Relaxed point defects in TiRhGeLi (F-43m)

Each is one defect in a periodic cell, named by the atoms that it adds and removes. Nearby atoms may have rearranged, and its site needn't be the most stable one. Unless it was free, the lattice is the bulk crystal's, which may come from another functional.

One interstitial H atom (Ge13HLi13Rh13Ti13, charge +1), relaxed in r2SCAN:
53
Lattice="9.0213 -3.0071 0 0 -9.0213 -3.0071 -3.0071 0 -9.0213" pbc="T T T"
Li 4.537 -10.523 -10.524
Rh -1.504 -7.527 -10.546
Li 1.503 -7.526 -10.538
Rh 4.506 -7.521 -10.521
Ti 0.007 -9.042 -9.029
Ge 3.008 -9.037 -9.027
Ti 6.011 -9.024 -9.026
Ge -0.084 -6.114 -8.987
Ti 3.03 -6.041 -9.009
Ge 6.018 -6.03 -9.024
H 1.362 -4.705 -8.994
Ti -0.008 -3.002 -9.015
Ge 3.062 -2.973 -9.012
Rh 4.516 -10.53 -7.526
Li -1.532 -7.568 -7.494
Rh 1.5 -7.528 -7.526
Li 4.522 -7.548 -7.513
Rh -1.498 -4.524 -7.526
Rh 4.504 -4.52 -7.523
Li -1.511 -1.515 -7.519
Rh 1.507 -1.519 -7.526
Li 1.526 -4.501 -7.342
Ge 0.005 -9.047 -6.014
Ti 3.013 -9.035 -6.019
Ge 6.018 -9.038 -6.013
Ti -0.005 -6.037 -6.011
Ge 3.018 -6.042 -6.012
Ti 6.019 -6.027 -6.02
Ge -0.008 -3.014 -6.008
Ti 3.028 -2.999 -6.009
Ge 6.019 -3.023 -6.023
Li 4.516 -10.549 -4.521
Rh 7.522 -10.537 -4.52
Li 1.499 -7.547 -4.524
Rh 4.512 -7.535 -4.518
Li 7.522 -7.539 -4.524
Rh 1.504 -4.521 -4.519
Li 4.517 -4.529 -4.523
Rh 7.517 -4.517 -4.519
Li 1.501 -1.518 -4.521
Ge 3.014 -9.04 -3.013
Ti 6.019 -9.027 -3.01
Ge 0.003 -6.023 -3.013
Ti 3.004 -6.031 -3.043
Ge 6.029 -6.042 -3.025
Ti 0.005 -3.018 -3.009
Ge 2.999 -3.012 -3.026
Ti 6.019 -3.019 -3.024
Rh 4.514 -4.516 -1.566
Li 1.515 -4.529 -1.518
Li 7.512 -4.533 -1.512
Rh 1.512 -1.523 -1.498
Ti 0.01 -0.014 -0.006

One interstitial H atom (Ge13HLi13Rh13Ti13, charge -1), loosely relaxed in r2SCAN:
53
Lattice="9.0213 -3.0071 0 0 -9.0213 -3.0071 -3.0071 0 -9.0213" pbc="T T T"
Rh -1.543 -7.363 -10.6
Li 4.527 -10.513 -10.534
Li 1.508 -7.532 -10.532
Rh 4.507 -7.511 -10.535
H -1.195 -9.405 -10.12
Ge 5.995 -6.034 -9.056
Ti 0.043 -3.011 -9.055
Ti 0.012 -9.093 -9.042
Ge 3.008 -9.014 -9.022
Ti 6.025 -9.001 -9.032
Ge 0.005 -6.024 -9.037
Ti 3.015 -6 -9.021
Ge 3.04 -3.011 -9.034
Li -1.515 -1.769 -7.608
Rh 1.541 -1.525 -7.559
Rh 4.502 -10.51 -7.512
Li -1.484 -7.527 -7.541
Rh 1.548 -7.454 -7.488
Li 4.517 -7.514 -7.524
Rh -1.496 -4.499 -7.533
Li 1.512 -4.509 -7.533
Rh 4.542 -4.492 -7.515
Ge 0.027 -9.02 -6.024
Ti 3.019 -8.996 -6.019
Ge 6.029 -9.018 -6.033
Ti 0.013 -5.999 -6.03
Ge 3.03 -5.99 -6.01
Ti 6.015 -6.005 -6.005
Ge 0.017 -3.001 -6.018
Ti 3.017 -2.993 -6.023
Ge 6.004 -2.987 -6.009
Li 4.534 -10.519 -4.541
Rh 7.524 -10.521 -4.531
Li 1.508 -7.498 -4.519
Rh 4.529 -7.507 -4.528
Li 7.515 -7.51 -4.531
Rh 1.513 -4.486 -4.523
Li 4.517 -4.503 -4.509
Rh 7.494 -4.529 -4.478
Li 1.539 -1.516 -4.488
Ti 0.034 -9 -2.998
Ge 3.029 -9.008 -3.031
Ti 6.027 -9.024 -3.024
Ge -0.021 -5.977 -3.048
Ti 3.02 -5.989 -3.016
Ge 6.013 -6.019 -3
Ti 0.002 -2.997 -3.01
Ge 3.019 -3.002 -3.01
Ti 6.031 -3.004 -3.014
Li 1.511 -4.509 -1.519
Rh 4.527 -4.493 -1.508
Li 7.536 -4.495 -1.511
Rh 1.519 -1.497 -1.495

One interstitial H atom (Ge13HLi13Rh13Ti13, atomic moments summing to 0.9 μB), loosely relaxed in r2SCAN:
53
Lattice="9.0213 -3.0071 0 0 -9.0213 -3.0071 -3.0071 0 -9.0213" pbc="T T T"
Rh -1.537 -7.45 -10.593
Li 4.527 -10.527 -10.536
Li 1.509 -7.527 -10.537
Rh 4.518 -7.516 -10.535
H -1.28 -9.044 -10.149
Ti 0.053 -9.075 -9.013
Ge 3.02 -9.02 -9.025
Ti 6.023 -8.999 -9.031
Ge 0.008 -6.034 -9.034
Ti 3.016 -6.01 -9.025
Ge 6.015 -6.024 -9.04
Ti 0.029 -3.011 -9.044
Ge 3.029 -3.016 -9.035
Li -1.487 -1.653 -7.557
Rh 4.514 -10.516 -7.52
Li -1.484 -7.527 -7.537
Rh 1.543 -7.478 -7.495
Li 4.521 -7.512 -7.522
Rh -1.493 -4.501 -7.534
Li 1.512 -4.517 -7.534
Rh 4.53 -4.498 -7.52
Rh 1.534 -1.517 -7.548
Ge 0.022 -9.029 -6.025
Ti 3.022 -9.007 -6.026
Ge 6.033 -9.019 -6.03
Ti 0.013 -6.008 -6.029
Ge 3.024 -6.005 -6.014
Ti 6.024 -6.008 -6.015
Ge 0.018 -3.01 -6.018
Ti 3.011 -3.002 -6.025
Ge 5.956 -3.025 -5.97
Li 4.546 -10.541 -4.547
Rh 7.527 -10.525 -4.527
Li 1.511 -7.513 -4.519
Rh 4.527 -7.507 -4.523
Li 7.523 -7.515 -4.529
Rh 1.515 -4.498 -4.518
Li 4.501 -4.53 -4.5
Rh 7.502 -4.526 -4.497
Li 1.542 -1.529 -4.492
Ge 3.062 -9.031 -3.069
Ti 6.033 -9.023 -3.02
Ge -0.008 -5.994 -3.037
Ti 3.016 -5.998 -3.016
Ge 6.02 -6.025 -3.005
Ti 0.008 -3.003 -3.012
Ge 3.021 -3.009 -3.008
Ti 6.034 -3.01 -3.015
Li 1.513 -4.513 -1.517
Rh 4.523 -4.505 -1.51
Li 7.525 -4.523 -1.521
Rh 1.52 -1.5 -1.503
Ti 0.001 -0.003 -0.028
